Relaxed point defects in ZnAl3Ag4Mg8Te16 (P-4m2)

Each is one defect in a periodic cell, named by the atoms that it adds and removes. Nearby atoms may have rearranged, and its site needn't be the most stable one. Unless it was free, the lattice is the bulk crystal's, which may come from another functional.

One Mg vacancy (Ag8Al6Mg15Te32Zn2), relaxed in r2SCAN:
63
Lattice="-9.0533 -9.0533 0 0 9.0533 12.5709 -18.1065 18.1065 25.1418" pbc="T T T"
Te -6.678 -4.707 1.479
Te -2.091 0.029 1.596
Mg -6.813 -2.328 3.243
Mg -2.167 2.263 3.248
Te -4.535 2.141 4.736
Te -9.085 -2.411 4.807
Al -0.074 4.416 6.234
Al -4.533 0.01 6.269
Te -6.712 -0.031 7.734
Te -2.246 4.474 7.723
Mg -11.343 -2.329 9.335
Mg -6.838 2.241 9.315
Te -9.056 2.159 10.957
Te -4.542 6.7 11.012
Te -9.067 6.801 11.046
Te -13.591 2.329 11.063
Zn -9.618 -0.039 12.134
Ag -9.145 4.465 12.519
Al -4.493 4.539 12.482
Zn -9.003 8.976 12.542
Al -13.586 4.481 12.57
Ag -4.452 9.032 12.675
Te -11.467 4.477 14.108
Te -6.862 8.85 14.068
Te -11.115 9.027 14.141
Mg -6.761 11.113 15.627
Mg -11.255 6.763 15.657
Mg -15.856 6.13 16.103
Te -13.556 6.979 17.255
Te -9.035 11.445 17.268
Te -18.176 6.721 17.386
Te -13.541 11.321 17.402
Ag -13.645 4.563 18.736
Al -18.162 4.509 18.823
Ag -9.105 9.081 18.792
Al -13.695 9.03 18.882
Te -11.495 9.063 20.31
Te -11.283 13.529 20.307
Te -6.935 13.582 20.297
Te -15.826 9.031 20.358
Mg -15.88 11.294 22.021
Mg -11.346 11.312 21.984
Mg -11.323 15.771 22.015
Mg -6.849 15.803 21.992
Te -18.127 11.107 23.575
Te -13.645 15.699 23.625
Ag -22.143 9.066 24.841
Ag -18.179 13.484 24.984
Te -15.802 13.444 26.582
Te -20.486 13.58 26.601
Te -23.725 10.922 27.435
Mg -20.356 11.316 28.207
Mg -20.369 15.834 28.207
Te -17.914 20.54 29.766
Te -22.602 15.971 29.879
Ag -18.204 18.315 31.366
Ag -22.764 13.747 31.522
Te -20.514 18.049 32.946
Te -16.052 22.596 32.959
Mg -24.949 15.832 34.52
Mg -20.34 20.344 34.529
Te -22.678 20.489 36.106
Te -18.153 24.919 36.099
